Relaxed structures from a DFT study of the Σ21 (541)[-111] symmetric tilt grain boundary in bcc Fe

They can include metastable forms and reference structures, such as a clean host or a free molecule. Learned potentials proposed many of the starting structures, and made any amorphous part.

One form of the boundary (Fe60, net moment 160.6 μB), relaxed in r2SCAN:
60
Lattice="2.4825 0 0 0 10.7254 0 0 0 26.882" pbc="T T T"
Fe 0.652 3.07 0.595
Fe 2.28 5.373 1.077
Fe 1.439 7.675 1.449
Fe 0.603 9.97 1.779
Fe 2.26 1.524 2.259
Fe 1.464 3.839 2.807
Fe 0.638 6.118 3.288
Fe 2.284 8.413 3.617
Fe 1.444 10.715 3.989
Fe 0.589 2.293 4.472
Fe 2.286 4.588 5.087
Fe 1.484 6.864 5.511
Fe 0.667 9.184 5.759
Fe 2.316 0.779 6.192
Fe 1.235 2.972 6.72
Fe 0.645 5.392 7.479
Fe 2.395 7.741 7.648
Fe 1.621 10.046 7.864
Fe 0.431 1.287 8.743
Fe 1.958 3.609 8.834
Fe 0.716 8.972 9.674
Fe 1.672 6.65 9.765
Fe 0.379 4.683 10.643
Fe 1.154 2.378 10.859
Fe 1.886 0.029 11.028
Fe 2.476 8.335 11.787
Fe 1.074 6.142 12.316
Fe 1.908 3.822 12.748
Fe 0.243 1.501 12.996
Fe 1.045 9.951 13.42
Fe 1.831 7.655 14.036
Fe 0.203 5.352 14.518
Fe 1.043 3.05 14.89
Fe 1.879 0.756 15.22
Fe 0.223 9.202 15.7
Fe 1.019 6.887 16.248
Fe 1.845 4.607 16.729
Fe 0.198 2.313 17.058
Fe 1.039 0.01 17.43
Fe 1.893 8.433 17.913
Fe 0.196 6.137 18.528
Fe 0.998 3.862 18.952
Fe 1.816 1.541 19.2
Fe 0.167 9.946 19.633
Fe 1.247 7.753 20.161
Fe 1.837 5.334 20.92
Fe 0.088 2.984 21.089
Fe 0.862 0.679 21.305
Fe 2.052 9.438 22.184
Fe 0.525 7.116 22.275
Fe 1.766 1.753 23.115
Fe 0.81 4.076 23.206
Fe 2.103 6.042 24.084
Fe 1.329 8.347 24.3
Fe 0.596 10.696 24.469
Fe 0.006 2.39 25.228
Fe 1.408 4.583 25.757
Fe 0.575 6.904 26.189
Fe 2.239 9.224 26.437
Fe 1.438 0.774 26.861

One form of the boundary (Fe58, net moment 155.1 μB), relaxed in r2SCAN:
{"group": "P2_1/c", "cell": {"a": 2.482, "b": 25.991, "c": 11.009, "beta": 103.03}, "sites": [["Fe", "2c", 0, 0, 0.5], ["Fe", "4e", 0.0042, 0.6522, 0.9208], ["Fe", "4e", 0.0191, 0.1883, 0.1349], ["Fe", "4e", 0.0901, 0.5346, 0.4268], ["Fe", "4e", 0.1691, 0.7303, 0.7637], ["Fe", "4e", 0.1917, 0.1161, 0.0001], ["Fe", "4e", 0.2018, 0.5654, 0.8579], ["Fe", "4e", 0.2265, 0.2336, 0.52], ["Fe", "4e", 0.2592, 0.0889, 0.4298], ["Fe", "4e", 0.2686, 0.6063, 0.2826], ["Fe", "4e", 0.3598, 0.6323, 0.7168], ["Fe", "4e", 0.3675, 0.048, 0.8558], ["Fe", "4e", 0.4551, 0.0208, 0.2886], ["Fe", "4e", 0.4707, 0.6814, 0.1457], ["Fe", "4e", 0.495, 0.1968, 0.9196]]}

The cleaved cell (Fe58, net moment 156.6 μB), relaxed in r2SCAN:
58
Lattice="2.4825 0 0 0 10.7254 0 0 0 38.9914" pbc="T T F"
Fe 0.022 8.078 6.926
Fe 0.989 5.799 7.299
Fe 1.857 3.479 7.728
Fe 0.198 1.144 8.088
Fe 1.049 9.585 8.575
Fe 1.808 7.284 9.068
Fe 0.185 4.984 9.481
Fe 1.028 2.677 9.878
Fe 1.871 0.382 10.305
Fe 0.181 8.802 10.809
Fe 0.998 6.502 11.274
Fe 1.852 4.221 11.684
Fe 0.207 1.923 12.077
Fe 1.034 10.338 12.514
Fe 1.833 8.025 13.024
Fe 0.179 5.756 13.514
Fe 1.024 3.47 13.874
Fe 1.844 1.15 14.251
Fe 0.218 9.564 14.714
Fe 1.021 7.275 15.312
Fe 1.825 5.004 15.749
Fe 0.156 2.682 16.009
Fe 0.98 0.353 16.439
Fe 2.063 8.882 16.957
Fe 0.179 6.468 17.719
Fe 0.916 4.121 17.893
Fe 1.683 1.813 18.109
Fe 0.389 10.569 18.984
Fe 1.351 8.249 19.074
Fe 0.111 2.882 19.92
Fe 1.632 5.201 20.011
Fe 0.446 7.171 20.882
Fe 2.163 9.478 21.101
Fe 1.427 1.098 21.275
Fe 0.832 3.508 22.036
Fe 2.234 5.704 22.551
Fe 1.409 8.031 22.983
Fe 0.598 10.353 23.244
Fe 2.279 1.897 23.681
Fe 1.479 4.184 24.277
Fe 0.622 6.493 24.74
Fe 2.285 8.812 25.119
Fe 1.443 0.373 25.478
Fe 0.617 2.641 25.967
Fe 2.301 4.952 26.477
Fe 1.474 7.261 26.915
Fe 0.638 9.558 27.307
Fe 2.269 1.114 27.717
Fe 1.452 3.413 28.182
Fe 0.658 5.718 28.687
Fe 2.299 8.012 29.113
Fe 1.457 10.319 29.51
Fe 0.598 1.894 29.923
Fe 2.321 4.194 30.417
Fe 1.469 6.479 30.903
Fe 0.646 8.814 31.263
Fe 2.262 0.409 31.692
Fe 1.295 2.687 32.065
